Relaxed structures from a DFT study of these cases:
- an O vacancy with added 2 H near the interface of amorphous Al2O3 on bixbyite In2O3(001)
- an O vacancy near the interface of amorphous Al2O3 on bixbyite In2O3(001)

They can include metastable forms and reference structures, such as a clean host or a free molecule. Learned potentials proposed many of the starting structures, and made any amorphous part.

A periodic cell (Al44H2In48O137, charge +2), relaxed in r2SCAN:
231
Lattice="10.1571 0 0 0 10.1571 0 0 0 26.5713" pbc="T T T"
O 6.496 4.019 0.132
O 1.975 4.542 0.261
O 3.874 9.476 0.344
In 2.679 7.765 0.895
In 0.079 4.987 1.003
In 0.21 9.824 1.019
In 7.885 2.696 1.083
In 7.577 7.754 1.093
In 5.291 0.583 1.218
In 2.703 2.792 1.204
In 5.315 5.419 1.201
O 9.318 1.234 2.077
O 1.181 6.422 2.134
O 6.299 9.101 2.11
O 4.202 4.04 2.261
O 3.989 6.791 2.305
O 1.708 9.158 2.396
O 3.667 1.337 2.546
O 8.77 4.13 2.463
O 6.767 6.336 2.5
O 9.052 8.651 2.451
O 6.51 1.748 2.617
O 1.406 3.604 2.704
In 7.822 0.123 3.267
In 2.655 5.241 3.26
In 9.973 2.651 3.632
In 0.471 7.768 3.597
In 5.492 7.77 3.601
In 4.924 2.659 3.742
In 2.653 0.133 3.946
In 7.802 5.226 3.985
O 1.323 1.666 4.814
O 6.449 3.693 4.811
O 9.124 6.796 4.796
O 3.993 8.704 4.755
O 6.76 9.225 4.817
O 8.733 1.24 4.859
O 1.772 6.346 4.857
O 3.663 4.114 4.976
O 6.33 6.47 5.215
O 1.23 9.088 5.204
O 4.087 1.323 5.282
O 9.196 4.008 5.264
In 0.235 5.53 6.105
In 7.753 7.855 6.106
In 0.134 0.465 6.206
In 2.642 2.65 6.163
In 7.751 2.647 6.191
In 5.229 4.948 6.152
In 2.652 7.772 6.193
In 5.204 9.944 6.194
H 7.939 5.427 6.944
O 6.315 1.355 7.181
O 1.367 4.051 7.205
O 4.02 6.313 7.236
O 9.171 9.041 7.198
O 8.534 6.081 7.364
O 6.713 4.158 7.541
O 3.621 9.147 7.544
O 1.715 1.275 7.572
O 9.104 1.697 7.626
O 1.191 6.82 7.615
O 6.403 8.723 7.598
H 4.071 3.446 7.7
In 7.723 0.153 8.419
In 2.538 5.361 8.507
In 0.484 2.682 8.769
In 5.556 2.675 8.784
In 4.857 7.786 8.767
In 9.983 7.879 8.835
In 2.685 0.172 9.111
In 7.707 5.212 9.226
O 6.771 1.284 9.939
O 3.99 1.758 9.907
O 9.089 3.654 9.862
O 6.401 6.823 9.852
O 1.359 8.785 9.913
O 1.684 4.127 9.969
O 3.606 6.417 9.976
O 8.721 9.241 9.954
O 9.192 6.447 10.225
O 6.308 4.035 10.317
O 4.101 9.171 10.31
O 1.241 1.371 10.351
In 7.775 2.693 11.313
In 0.121 4.887 11.322
In 5.221 5.613 11.33
In 7.711 7.82 11.313
In 5.173 0.545 11.362
In 2.662 2.679 11.378
In 2.697 7.862 11.357
In 0.127 10.026 11.366
O 4.104 4.044 12.168
O 6.274 9.144 12.243
O 1.214 6.448 12.319
O 9.163 1.383 12.395
O 6.398 1.823 12.64
O 8.728 4.141 12.621
O 6.805 6.365 12.594
O 9.098 8.767 12.647
O 1.324 3.658 12.74
O 4.023 6.88 12.702
O 1.682 9.211 12.682
O 3.611 1.308 12.837
In 2.699 5.278 13.399
In 7.654 0.138 13.47
In 0.402 7.735 13.84
In 4.908 2.741 13.896
In 9.979 2.738 13.954
In 5.502 7.747 13.975
In 7.86 5.316 14.171
In 2.554 0.079 14.325
O 3.785 4.245 14.808
O 8.906 6.992 14.876
O 6.977 8.952 14.899
O 4.153 9.046 15.011
O 1.055 1.43 15.091
O 6.708 3.571 15.09
O 8.675 1.137 15.205
O 5.808 1.228 15.191
O 6.087 6.13 15.247
O 2.115 6.312 15.233
O 9.337 4.188 15.336
O 1.099 8.927 15.451
Al 7.244 2.005 15.802
Al 8.008 8.082 15.973
Al 4.779 0.141 16.102
Al 10.134 0.186 16.116
O 3.344 1.181 16.25
Al 6.04 4.74 16.283
Al 3.057 4.931 16.295
O 1.594 3.885 16.418
Al 1.916 2.108 16.748
Al 0.047 4.782 16.743
Al 1.684 7.311 16.686
O 9.134 9.073 16.94
O 4.628 4.09 17.115
O 0.12 6.515 17.206
O 7.481 4.87 17.396
O 7.06 7.592 17.359
O 0.631 1.091 17.544
O 7.299 2.068 17.559
O 2.883 6.144 17.629
O 5.59 9.902 17.582
O 1.464 8.52 18.025
O 9.773 3.94 18.336
Al 8.01 3.463 18.437
Al 7.585 6.312 18.414
Al 9.868 8.136 18.377
O 2.451 2.791 18.474
Al 4.173 3.211 18.57
Al 5.866 8.308 18.576
Al 6.516 0.818 18.723
O 4.15 8.033 18.977
Al 0.754 0.707 19.286
O 5.012 1.819 19.378
Al 1.098 3.583 19.388
Al 3.46 6.279 19.379
O 6.183 6.587 19.387
Al 2.593 8.725 19.36
O 8.894 6.95 19.455
O 6.825 9.409 19.602
O 9.746 9.532 19.623
O 6.927 3.922 19.723
O 4.279 4.583 19.656
O 2.456 0.276 19.771
O 7.72 1.458 20.028
O 0.301 2.188 20.188
O 2.12 7.292 20.265
O 1.883 4.81 20.366
Al 5.941 5.316 20.605
Al 8.238 9.842 20.663
Al 3.938 1.02 20.772
Al 6.493 2.572 20.913
O 4.308 6.286 21.21
Al 8.569 6.788 21.259
Al 3.667 4.249 21.424
O 3.106 2.474 21.525
Al 9.279 2.277 21.585
Al 1.66 6.173 21.624
O 5.546 1.223 21.728
O 7.305 5.688 21.742
O 5.442 3.948 21.787
O 7.903 8.377 21.799
O 3.744 9.499 21.771
O 9.165 0.544 22.025
O 10.055 6.123 22.006
O 7.767 2.96 22.1
Al 3.999 7.73 22.195
O 0.168 3.389 22.539
Al 1.852 2.855 22.838
O 2.551 4.672 22.791
O 2.398 7.356 22.841
O 1.494 0.974 22.951
Al 6.934 4.241 23.072
Al 2.938 0.001 23.196
Al 6.946 8.297 23.333
Al 0.009 0.074 23.392
Al 9.953 4.961 23.4
Al 5.735 1.187 23.47
O 5.222 7.744 23.498
O 0.116 8.568 23.946
O 6.901 10.02 23.977
O 4.114 0.922 24.125
O 6.173 2.727 24.163
O 8.43 4.67 24.167
O 6.114 5.384 24.17
O 7.949 7.375 24.43
Al 1.756 7.705 24.51
O 1.699 3.125 24.629
O 0.846 5.879 24.573
O 2.497 9.35 24.652
O 9.502 1.044 24.787
Al 4.84 6.385 24.875
Al 2.352 4.862 25.111
Al 7.492 5.794 25.24
Al 7.929 0.348 25.36
O 4.139 4.611 25.394
O 3.139 6.824 25.424
Al 9.455 7.763 25.372
Al 0.481 2.238 25.561
Al 5.288 3.274 25.57
Al 3.234 0.47 25.735
O 6.03 6.752 26.284
O 0.874 8.073 26.327
O 8.613 9.14 26.296
O 4.233 2.012 26.436
O 1.599 1.163 26.538
O 6.96 1.164 26.521
O 8.79 6.335 26.532
O 9.611 3.22 26.551

A periodic cell (Al44H2In48O137, charge +2), relaxed in r2SCAN:
231
Lattice="10.1571 0 0 0 10.1571 0 0 0 26.5713" pbc="T T T"
O 6.485 4.015 0.141
O 1.973 4.546 0.256
O 3.874 9.476 0.345
In 2.679 7.764 0.897
In 0.076 4.99 0.996
In 0.209 9.82 1.018
In 7.88 2.693 1.082
In 7.577 7.751 1.092
In 5.292 0.58 1.216
In 2.704 2.797 1.199
In 5.313 5.424 1.211
O 9.312 1.229 2.067
O 1.169 6.425 2.132
O 6.301 9.101 2.114
O 4.192 4.046 2.266
O 3.987 6.796 2.317
O 9.054 8.645 2.449
O 1.706 9.15 2.391
O 3.667 1.335 2.545
O 8.761 4.132 2.463
O 6.768 6.338 2.502
O 6.511 1.741 2.621
O 1.404 3.607 2.692
In 7.823 0.107 3.27
In 2.631 5.253 3.262
In 9.969 2.659 3.609
In 0.465 7.761 3.61
In 5.504 7.781 3.613
In 4.92 2.655 3.732
In 2.655 0.121 3.935
In 7.81 5.241 3.993
O 8.746 1.243 4.832
O 1.311 1.657 4.781
O 6.43 3.699 4.811
O 9.105 6.809 4.806
O 4.003 8.72 4.757
O 6.776 9.224 4.847
O 1.744 6.343 4.872
O 3.633 4.109 4.962
O 6.322 6.481 5.209
O 1.238 9.093 5.197
O 4.083 1.342 5.293
O 9.208 4.024 5.266
In 7.779 2.629 6.132
In 2.593 2.658 6.113
In 5.182 4.979 6.097
In 0.141 0.472 6.199
In 0.173 5.585 6.186
In 2.66 7.779 6.189
In 7.756 7.825 6.179
In 5.215 9.972 6.2
H 7.572 5.056 7.011
O 6.322 1.448 7.194
O 1.4 4.072 7.212
O 4.048 6.331 7.239
O 9.165 9.126 7.185
O 6.933 4.391 7.369
O 8.683 6.317 7.541
O 3.628 9.168 7.541
O 1.726 1.301 7.559
O 9.112 1.748 7.613
O 1.271 6.861 7.624
O 6.397 8.785 7.618
H 4.318 3.578 7.712
In 7.75 0.188 8.419
In 2.549 5.394 8.517
In 5.511 2.633 8.838
In 0.497 2.707 8.767
In 4.867 7.815 8.775
In 9.915 7.822 8.783
In 2.644 0.148 9.106
In 7.799 5.312 9.25
O 6.759 1.28 9.948
O 3.955 1.734 9.92
O 9.108 3.682 9.867
O 6.41 6.855 9.865
O 1.317 8.761 9.892
O 8.703 9.233 9.947
O 1.702 4.14 9.976
O 3.624 6.429 9.977
O 6.336 4.064 10.2
O 1.225 1.373 10.34
O 4.077 9.174 10.317
O 9.219 6.477 10.364
In 7.779 2.707 11.295
In 5.231 5.617 11.309
In 7.712 7.835 11.341
In 2.676 7.858 11.349
In 0.108 10.013 11.341
In 5.151 0.532 11.383
In 2.651 2.676 11.385
In 0.136 4.888 11.355
O 4.126 4.041 12.148
O 1.233 6.448 12.348
O 6.263 9.149 12.261
O 9.155 1.386 12.38
O 6.392 1.842 12.621
O 8.723 4.13 12.629
O 6.799 6.354 12.596
O 4.028 6.885 12.69
O 9.09 8.791 12.667
O 1.673 9.219 12.671
O 3.608 1.311 12.843
O 1.333 3.658 12.754
In 2.722 5.287 13.402
In 7.646 0.153 13.476
In 0.397 7.746 13.837
In 4.914 2.744 13.893
In 9.974 2.73 13.953
In 5.498 7.744 13.978
In 7.859 5.314 14.174
In 2.551 0.076 14.321
O 3.79 4.238 14.806
O 8.905 6.99 14.874
O 6.975 8.951 14.899
O 4.152 9.048 15.008
O 1.057 1.427 15.09
O 6.708 3.571 15.094
O 8.677 1.141 15.205
O 5.819 1.223 15.18
O 2.142 6.309 15.244
O 9.338 4.184 15.336
O 6.085 6.129 15.252
O 1.103 8.925 15.45
Al 7.247 2.007 15.805
Al 8.007 8.081 15.971
Al 4.784 0.142 16.096
Al 10.139 0.184 16.116
O 3.352 1.186 16.245
Al 6.042 4.741 16.288
Al 3.061 4.931 16.296
O 1.597 3.883 16.417
Al 1.921 2.107 16.745
Al 0.05 4.778 16.742
Al 1.691 7.304 16.691
O 9.137 9.072 16.937
O 4.629 4.089 17.116
O 0.124 6.513 17.202
O 7.482 4.87 17.398
O 7.063 7.592 17.36
O 0.637 1.088 17.543
O 7.3 2.068 17.56
O 2.883 6.136 17.64
O 5.591 9.903 17.579
O 1.467 8.516 18.025
O 9.775 3.939 18.336
Al 8.012 3.462 18.439
Al 7.587 6.313 18.415
Al 9.87 8.135 18.374
O 2.453 2.79 18.474
Al 4.175 3.21 18.571
Al 5.867 8.307 18.576
Al 6.516 0.818 18.723
O 4.152 8.03 18.979
Al 0.757 0.707 19.285
O 5.013 1.819 19.379
Al 1.101 3.583 19.387
Al 3.457 6.274 19.385
O 6.186 6.587 19.39
Al 2.595 8.723 19.361
O 8.898 6.95 19.454
O 6.826 9.409 19.601
O 9.748 9.532 19.62
O 6.929 3.92 19.725
O 4.283 4.58 19.659
O 2.459 0.274 19.771
O 7.722 1.457 20.029
O 0.303 2.187 20.186
O 2.122 7.294 20.27
O 1.886 4.812 20.364
Al 5.943 5.315 20.606
Al 8.239 9.84 20.661
Al 3.938 1.019 20.772
Al 6.493 2.57 20.914
O 4.308 6.284 21.212
Al 8.569 6.787 21.258
Al 3.669 4.248 21.426
O 3.107 2.474 21.525
Al 9.278 2.275 21.581
Al 1.661 6.172 21.627
O 5.546 1.222 21.729
O 7.307 5.687 21.744
O 5.444 3.947 21.79
O 7.903 8.376 21.797
O 3.745 9.499 21.773
O 9.166 0.543 22.023
O 10.055 6.122 22.005
O 7.767 2.957 22.102
Al 3.999 7.73 22.195
O 0.167 3.388 22.535
Al 1.849 2.854 22.836
O 2.548 4.672 22.79
O 2.399 7.355 22.844
O 1.494 0.973 22.951
Al 6.934 4.239 23.074
Al 2.939 0.001 23.197
Al 6.946 8.297 23.33
Al 0.009 0.074 23.391
Al 9.952 4.96 23.398
Al 5.735 1.187 23.47
O 5.222 7.742 23.497
O 0.116 8.568 23.944
O 6.901 10.02 23.976
O 4.114 0.922 24.127
O 6.173 2.727 24.166
O 8.43 4.669 24.168
O 6.114 5.382 24.173
O 7.949 7.375 24.427
Al 1.756 7.706 24.512
O 1.693 3.126 24.627
O 0.844 5.879 24.571
O 2.496 9.352 24.653
O 9.5 1.043 24.787
Al 4.839 6.383 24.876
Al 2.348 4.861 25.105
Al 7.493 5.797 25.237
Al 7.928 0.346 25.359
O 4.134 4.609 25.385
O 3.14 6.826 25.426
Al 9.455 7.763 25.369
Al 0.478 2.237 25.562
Al 5.285 3.276 25.569
Al 3.233 0.471 25.736
O 6.029 6.75 26.286
O 0.873 8.071 26.324
O 8.611 9.137 26.294
O 4.232 2.013 26.437
O 1.599 1.164 26.538
O 6.957 1.16 26.52
O 8.789 6.334 26.529
O 9.607 3.22 26.551

A periodic cell (Al44H2In48O137), relaxed in r2SCAN:
231
Lattice="10.1571 0 0 0 10.1571 0 0 0 26.5713" pbc="T T T"
O 6.489 4.035 0.102
O 1.969 4.524 0.244
O 3.884 9.476 0.319
In 2.68 7.768 0.909
In 0.085 4.977 1.03
In 0.211 9.825 1.025
In 7.878 2.698 1.078
In 7.595 7.754 1.101
In 5.295 0.579 1.215
In 2.71 2.793 1.215
In 5.342 5.431 1.238
O 9.311 1.239 2.045
O 1.188 6.437 2.114
O 6.31 9.104 2.098
O 4.201 4.041 2.25
O 4.002 6.798 2.301
O 8.752 4.136 2.447
O 9.068 8.652 2.429
O 1.717 9.157 2.369
O 3.672 1.333 2.529
O 6.791 6.346 2.495
O 6.515 1.75 2.595
O 1.39 3.63 2.67
In 7.828 0.112 3.277
In 2.646 5.26 3.276
In 9.969 2.665 3.618
In 0.47 7.762 3.615
In 5.509 7.791 3.623
In 4.931 2.654 3.738
In 2.661 0.122 3.939
In 7.818 5.244 4.005
O 8.75 1.244 4.828
O 1.319 1.659 4.763
O 6.435 3.703 4.806
O 9.11 6.813 4.799
O 3.999 8.728 4.752
O 6.775 9.234 4.841
O 3.637 4.11 4.949
O 1.746 6.345 4.866
O 6.328 6.489 5.199
O 1.237 9.095 5.183
O 4.088 1.35 5.285
O 9.217 4.02 5.255
In 7.78 2.631 6.138
In 2.591 2.66 6.111
In 5.179 4.994 6.091
In 0.145 0.469 6.202
In 0.177 5.582 6.193
In 2.661 7.785 6.192
In 7.764 7.831 6.182
In 5.217 9.98 6.209
H 7.563 5.059 7.012
O 6.321 1.452 7.208
O 1.41 4.072 7.223
O 9.169 9.128 7.199
O 4.051 6.332 7.25
O 6.922 4.398 7.37
O 8.688 6.311 7.543
O 3.634 9.171 7.548
O 1.729 1.3 7.559
O 9.109 1.752 7.617
O 1.277 6.871 7.629
O 6.404 8.788 7.624
H 4.333 3.596 7.753
In 7.752 0.192 8.424
In 2.544 5.401 8.527
In 5.504 2.639 8.838
In 0.497 2.708 8.765
In 4.874 7.812 8.772
In 9.918 7.822 8.786
In 2.644 0.144 9.104
In 7.804 5.309 9.246
O 3.96 1.73 9.941
O 9.112 3.68 9.887
O 6.412 6.85 9.88
O 1.316 8.758 9.917
O 6.756 1.278 9.966
O 1.71 4.139 9.999
O 3.631 6.42 9.998
O 8.7 9.239 9.968
O 6.34 4.059 10.219
O 4.079 9.167 10.331
O 1.228 1.374 10.354
O 9.215 6.48 10.384
In 7.782 2.701 11.294
In 5.234 5.614 11.306
In 7.71 7.834 11.336
In 2.676 7.854 11.349
In 0.106 10.014 11.335
In 5.159 0.527 11.375
In 2.65 2.673 11.386
In 0.139 4.889 11.353
O 4.135 4.034 12.17
O 6.256 9.142 12.284
O 9.162 1.385 12.403
O 1.231 6.444 12.37
O 6.403 1.833 12.644
O 8.727 4.125 12.648
O 6.794 6.359 12.617
O 4.024 6.883 12.71
O 9.081 8.793 12.687
O 1.665 9.213 12.693
O 1.343 3.657 12.779
O 3.611 1.308 12.866
In 2.727 5.283 13.4
In 7.652 0.148 13.472
In 0.386 7.749 13.83
In 4.915 2.748 13.881
In 9.975 2.732 13.948
In 5.5 7.75 13.971
In 7.861 5.318 14.171
In 2.554 0.07 14.317
O 3.802 4.248 14.822
O 8.903 6.991 14.899
O 6.965 8.968 14.921
O 4.143 9.039 15.034
O 1.057 1.421 15.105
O 6.711 3.575 15.105
O 8.676 1.134 15.228
O 5.802 1.236 15.209
O 6.087 6.145 15.272
O 2.136 6.299 15.259
O 9.336 4.18 15.352
O 1.102 8.91 15.471
Al 7.244 2.007 15.805
Al 7.997 8.086 15.976
Al 4.777 0.139 16.107
Al 10.133 0.182 16.118
O 3.347 1.177 16.28
Al 6.03 4.744 16.28
Al 3.054 4.939 16.296
O 1.598 3.881 16.433
Al 1.914 2.1 16.742
Al 0.054 4.787 16.738
Al 1.684 7.322 16.678
O 9.133 9.071 16.95
O 4.628 4.093 17.127
O 0.124 6.518 17.216
O 7.47 4.877 17.403
O 7.06 7.601 17.374
O 0.628 1.087 17.549
O 7.299 2.064 17.566
O 2.868 6.136 17.646
O 5.579 9.895 17.596
O 1.47 8.518 18.036
O 9.766 3.942 18.332
Al 8.005 3.47 18.425
Al 7.59 6.319 18.415
Al 9.874 8.13 18.375
O 2.451 2.779 18.479
Al 4.171 3.2 18.565
Al 5.856 8.297 18.588
Al 6.517 0.811 18.723
O 4.146 8.008 18.995
Al 0.758 0.702 19.284
O 5.016 1.814 19.38
Al 1.097 3.586 19.367
Al 3.389 6.237 19.398
O 6.2 6.589 19.403
Al 2.599 8.72 19.369
O 8.902 6.949 19.457
O 6.821 9.404 19.609
O 9.748 9.529 19.624
O 6.929 3.909 19.723
O 4.287 4.568 19.657
O 2.46 0.274 19.771
O 7.724 1.446 20.035
O 0.304 2.189 20.176
O 1.884 4.857 20.288
O 2.106 7.313 20.293
Al 5.943 5.309 20.599
Al 8.239 9.831 20.664
Al 3.938 1.016 20.769
Al 6.491 2.564 20.912
O 4.293 6.266 21.214
Al 8.569 6.78 21.259
Al 3.685 4.246 21.419
O 3.107 2.479 21.509
Al 9.268 2.267 21.565
Al 1.661 6.163 21.638
O 5.543 1.219 21.727
O 7.31 5.674 21.733
O 5.447 3.941 21.785
O 7.902 8.368 21.795
O 3.744 9.495 21.763
O 9.169 0.537 22.017
O 10.052 6.111 22
O 7.763 2.948 22.099
Al 3.993 7.722 22.191
O 0.156 3.387 22.505
O 2.513 4.678 22.718
Al 1.837 2.855 22.812
O 2.399 7.356 22.85
O 1.496 0.972 22.924
Al 6.936 4.232 23.076
Al 2.937 10.154 23.189
Al 6.945 8.292 23.332
Al 0.014 0.074 23.388
Al 9.951 4.949 23.398
Al 5.737 1.184 23.47
O 5.222 7.743 23.482
O 0.111 8.566 23.926
O 6.907 10.02 23.963
O 4.113 0.921 24.109
O 6.169 2.73 24.151
O 8.427 4.661 24.161
O 6.119 5.39 24.151
O 7.951 7.363 24.414
Al 1.754 7.708 24.524
O 1.679 3.138 24.591
O 0.85 5.869 24.551
O 2.49 9.358 24.643
O 9.505 1.054 24.767
Al 4.834 6.364 24.874
Al 2.338 4.867 25.118
Al 7.485 5.787 25.248
O 4.119 4.593 25.304
Al 7.935 0.353 25.353
O 3.138 6.815 25.418
Al 9.45 7.762 25.364
Al 0.482 2.249 25.558
Al 5.277 3.278 25.559
Al 3.233 0.479 25.732
O 6.024 6.738 26.268
O 0.878 8.062 26.293
O 8.613 9.142 26.274
O 4.231 2.018 26.417
O 1.606 1.172 26.511
O 6.949 1.177 26.488
O 9.601 3.232 26.528
O 8.793 6.335 26.516

A periodic cell (Al44H2In48O137), relaxed in r2SCAN:
231
Lattice="10.1571 0 0 0 10.1571 0 0 0 26.5713" pbc="T T T"
O 6.475 4.023 0.119
O 1.97 4.515 0.25
O 3.884 9.474 0.318
In 2.683 7.763 0.91
In 0.087 4.976 1.035
In 0.209 9.827 1.029
In 7.879 2.692 1.08
In 7.594 7.752 1.108
In 5.299 0.571 1.208
In 2.708 2.794 1.234
In 5.349 5.425 1.258
O 9.308 1.237 2.057
O 1.2 6.428 2.122
O 6.308 9.099 2.104
O 4.2 4.043 2.286
O 4.006 6.796 2.31
O 8.758 4.138 2.443
O 9.067 8.652 2.432
O 1.719 9.15 2.367
O 3.675 1.328 2.526
O 6.797 6.343 2.514
O 6.513 1.737 2.588
O 1.401 3.633 2.704
In 7.825 0.112 3.296
In 2.659 5.265 3.313
In 9.954 2.667 3.626
In 0.466 7.752 3.605
In 5.508 7.785 3.629
In 4.939 2.636 3.74
In 2.659 0.121 3.93
In 7.839 5.239 4.014
O 1.302 1.645 4.75
O 6.492 3.666 4.766
O 9.121 6.801 4.793
O 3.992 8.723 4.775
O 6.782 9.2 4.847
O 8.719 1.264 4.852
O 1.75 6.357 4.893
O 3.676 4.117 5.027
O 6.314 6.47 5.234
O 1.202 9.11 5.164
O 4.072 1.354 5.28
O 9.227 4.015 5.261
In 2.552 2.653 6.096
In 5.314 4.835 6.136
In 0.11 0.478 6.196
In 7.782 2.675 6.215
In 0.181 5.565 6.212
In 7.797 7.801 6.192
In 2.581 7.862 6.214
In 5.224 9.992 6.205
H 4.991 7.074 6.459
O 4.356 6.601 7.037
O 6.294 1.399 7.213
O 1.346 4.031 7.224
O 9.203 9.102 7.205
O 8.759 6.333 7.548
O 1.706 1.295 7.55
O 9.095 1.723 7.641
O 6.694 4.113 7.565
O 6.415 8.763 7.616
O 3.636 9.199 7.569
O 1.408 6.788 7.674
H 4.026 4.041 8.046
In 7.755 0.161 8.43
In 2.606 5.239 8.556
In 0.472 2.685 8.78
In 5.611 2.696 8.845
In 9.956 7.775 8.787
In 4.905 7.917 8.865
In 2.654 0.184 9.101
In 7.766 5.264 9.097
O 4 1.797 9.881
O 9.095 3.669 9.867
O 3.651 6.446 9.909
O 6.421 6.844 9.864
O 1.327 8.761 9.899
O 6.794 1.274 9.982
O 1.669 4.119 10.038
O 8.722 9.214 9.96
O 6.379 4.08 10.32
O 9.185 6.44 10.347
O 1.252 1.365 10.36
O 4.059 9.218 10.37
In 7.797 2.715 11.311
In 0.106 4.89 11.343
In 5.254 5.619 11.299
In 2.66 7.845 11.326
In 7.732 7.804 11.317
In 0.109 10.005 11.327
In 5.186 0.566 11.37
In 2.66 2.679 11.383
O 4.126 4.05 12.162
O 1.225 6.445 12.349
O 6.272 9.145 12.254
O 9.178 1.381 12.401
O 6.795 6.375 12.63
O 6.417 1.839 12.66
O 8.737 4.127 12.666
O 4.023 6.885 12.669
O 9.09 8.78 12.678
O 1.67 9.208 12.685
O 1.343 3.659 12.781
O 3.621 1.318 12.85
In 2.722 5.283 13.386
In 7.666 0.139 13.458
In 0.394 7.744 13.829
In 4.92 2.757 13.881
In 5.506 7.756 13.945
In 9.983 2.735 13.952
In 7.86 5.323 14.179
In 2.558 0.073 14.304
O 3.803 4.259 14.813
O 8.907 6.994 14.899
O 6.967 8.972 14.911
O 4.151 9.042 15.013
O 1.061 1.419 15.101
O 6.71 3.581 15.104
O 8.678 1.135 15.222
O 5.798 1.245 15.213
O 2.128 6.303 15.246
O 6.081 6.153 15.27
O 9.332 4.178 15.359
O 1.106 8.911 15.467
Al 7.246 2.009 15.8
Al 7.995 8.09 15.972
Al 4.779 0.136 16.1
Al 10.135 0.182 16.113
O 3.345 1.17 16.273
Al 6.027 4.751 16.279
Al 3.053 4.941 16.288
O 1.599 3.88 16.427
Al 1.916 2.098 16.739
Al 0.056 4.787 16.739
Al 1.682 7.325 16.672
O 9.135 9.072 16.945
O 4.625 4.093 17.121
O 0.125 6.519 17.214
O 7.466 4.88 17.402
O 7.061 7.604 17.371
O 0.629 1.087 17.546
O 7.301 2.064 17.563
O 2.865 6.138 17.635
O 5.578 9.894 17.592
O 1.47 8.518 18.033
O 9.766 3.943 18.33
Al 8.004 3.472 18.421
Al 7.591 6.322 18.413
Al 9.875 8.131 18.372
O 2.452 2.778 18.474
Al 4.172 3.2 18.561
Al 5.855 8.297 18.586
Al 6.517 0.811 18.719
O 4.145 8.004 18.992
Al 0.759 0.702 19.28
O 5.016 1.814 19.377
Al 1.097 3.585 19.363
Al 3.378 6.231 19.394
O 6.203 6.591 19.405
Al 2.6 8.72 19.367
O 8.904 6.949 19.456
O 6.82 9.405 19.606
O 9.747 9.53 19.621
O 6.931 3.909 19.722
O 4.288 4.568 19.654
O 2.462 0.273 19.769
O 7.724 1.446 20.036
O 0.305 2.188 20.174
O 1.885 4.865 20.274
O 2.104 7.315 20.294
Al 5.944 5.31 20.598
Al 8.239 9.83 20.662
Al 3.938 1.016 20.768
Al 6.491 2.564 20.912
O 4.291 6.263 21.214
Al 8.57 6.779 21.258
Al 3.688 4.246 21.418
O 3.107 2.48 21.505
Al 9.266 2.264 21.562
Al 1.662 6.163 21.638
O 5.541 1.22 21.727
O 7.31 5.674 21.734
O 5.448 3.941 21.784
O 7.901 8.367 21.794
O 3.745 9.493 21.764
O 9.171 0.535 22.015
O 10.053 6.11 22
O 7.761 2.946 22.101
Al 3.993 7.72 22.192
O 0.154 3.385 22.503
O 2.507 4.676 22.708
Al 1.836 2.854 22.808
O 1.499 0.97 22.922
O 2.4 7.353 22.853
Al 6.936 4.232 23.078
Al 2.939 10.152 23.191
Al 6.944 8.292 23.331
Al 0.016 0.073 23.387
Al 9.953 4.947 23.398
Al 5.737 1.185 23.471
O 5.222 7.741 23.484
O 0.111 8.565 23.929
O 6.907 10.02 23.961
O 4.114 0.92 24.113
O 6.166 2.732 24.153
O 8.429 4.663 24.162
O 6.122 5.39 24.156
O 7.95 7.368 24.417
Al 1.756 7.707 24.528
O 1.678 3.137 24.59
O 0.854 5.863 24.553
O 2.488 9.358 24.645
O 9.506 1.053 24.766
Al 4.834 6.359 24.881
Al 2.335 4.861 25.125
Al 7.488 5.793 25.247
O 4.115 4.59 25.299
Al 7.937 0.351 25.35
O 3.139 6.815 25.426
Al 9.45 7.766 25.369
Al 0.483 2.248 25.56
Al 5.272 3.275 25.562
Al 3.23 0.481 25.736
O 6.025 6.73 26.278
O 0.878 8.058 26.297
O 8.614 9.143 26.277
O 4.224 2.019 26.422
O 1.604 1.171 26.516
O 6.95 1.177 26.483
O 9.602 3.23 26.532
O 8.794 6.335 26.519
